Relaxed structures: Fm-3m RbI(100) on Pcca BiGaO3(001)

1 cell of RbI(100) on 1 of BiGaO3(001), with [01-1] along [010]; the film is strained by +4.7% and −0.6% in the plane and −0.1% along its normal. The learned potential PET-MAD placed the film on the substrate, for up to three pairs of terminations. DFT then relaxed up to 6 Å on each side of the interface, with the rest of the substrate held and the rest of the film rigid, and the same atoms of each slab alone.

The interface (8 Bi, 8 Ga, 5 I, 24 O and 5 Rb atoms), relaxed in r2SCAN+rVV10:
50
Lattice="5.1431 0 0 0 5.4134 0 0 0 50.4" pbc="T T F"
O 3.397 3.028 6.87
Bi 4.869 4.145 7.88
Ga 2.709 2.04 8.211
O 0.915 2.176 8.528
O 3.631 0.543 8.8
O 3.619 3.261 9.496
O 0.881 4.848 9.991
Bi 5.062 1.34 10.298
Ga 2.452 4.161 10.641
O 1.88 2.678 11.654
O 3.313 5.403 11.714
Ga 2.572 1.353 12.767
Bi 0 4.06 13.032
O 1.187 0.512 13.653
O 3.956 2.194 13.653
O 1.187 3.219 14.661
O 3.956 4.901 14.661
Bi 0 1.353 15.282
Ga 2.572 4.06 15.547
O 1.854 0 16.627
O 3.289 2.707 16.627
Ga 2.572 1.353 17.706
Bi 0 4.06 17.971
O 3.956 0.512 18.592
O 1.187 2.194 18.592
O 3.956 3.219 19.6
O 1.187 4.901 19.6
Bi 0 1.353 20.221
Ga 2.572 4.06 20.486
O 1.825 2.699 21.538
O 3.261 5.378 21.606
Ga 2.679 1.453 22.605
Bi 0.053 4.059 22.952
O 4.238 2.158 23.265
O 1.516 0.552 23.748
O 1.481 3.252 24.466
O 4.21 4.887 24.722
Ga 2.413 4.758 25.006
Bi 0.244 1.477 25.384
O 1.756 0.334 26.371
I 4.792 2.642 28.745
Rb 2.227 5.343 28.978
Rb 4.809 2.603 32.514
I 2.236 5.311 32.58
I 4.811 2.591 36.19
Rb 2.24 5.298 36.19
Rb 4.822 2.601 39.849
I 2.233 5.3 39.842
I 4.81 2.596 43.508
Rb 2.241 5.303 43.478

The strained slab of Fm-3m RbI(100) alone (5 I and 5 Rb atoms), relaxed in r2SCAN+rVV10:
10
Lattice="5.1431 0 0 0 5.4134 0 0 0 28" pbc="T T F"
I 4.792 2.635 6.679
Rb 2.23 5.338 6.728
Rb 4.815 2.604 10.334
I 2.235 5.312 10.353
I 4.811 2.586 14.003
Rb 2.239 5.293 14.003
Rb 4.822 2.596 17.662
I 2.233 5.295 17.655
I 4.81 2.591 21.321
Rb 2.241 5.298 21.291
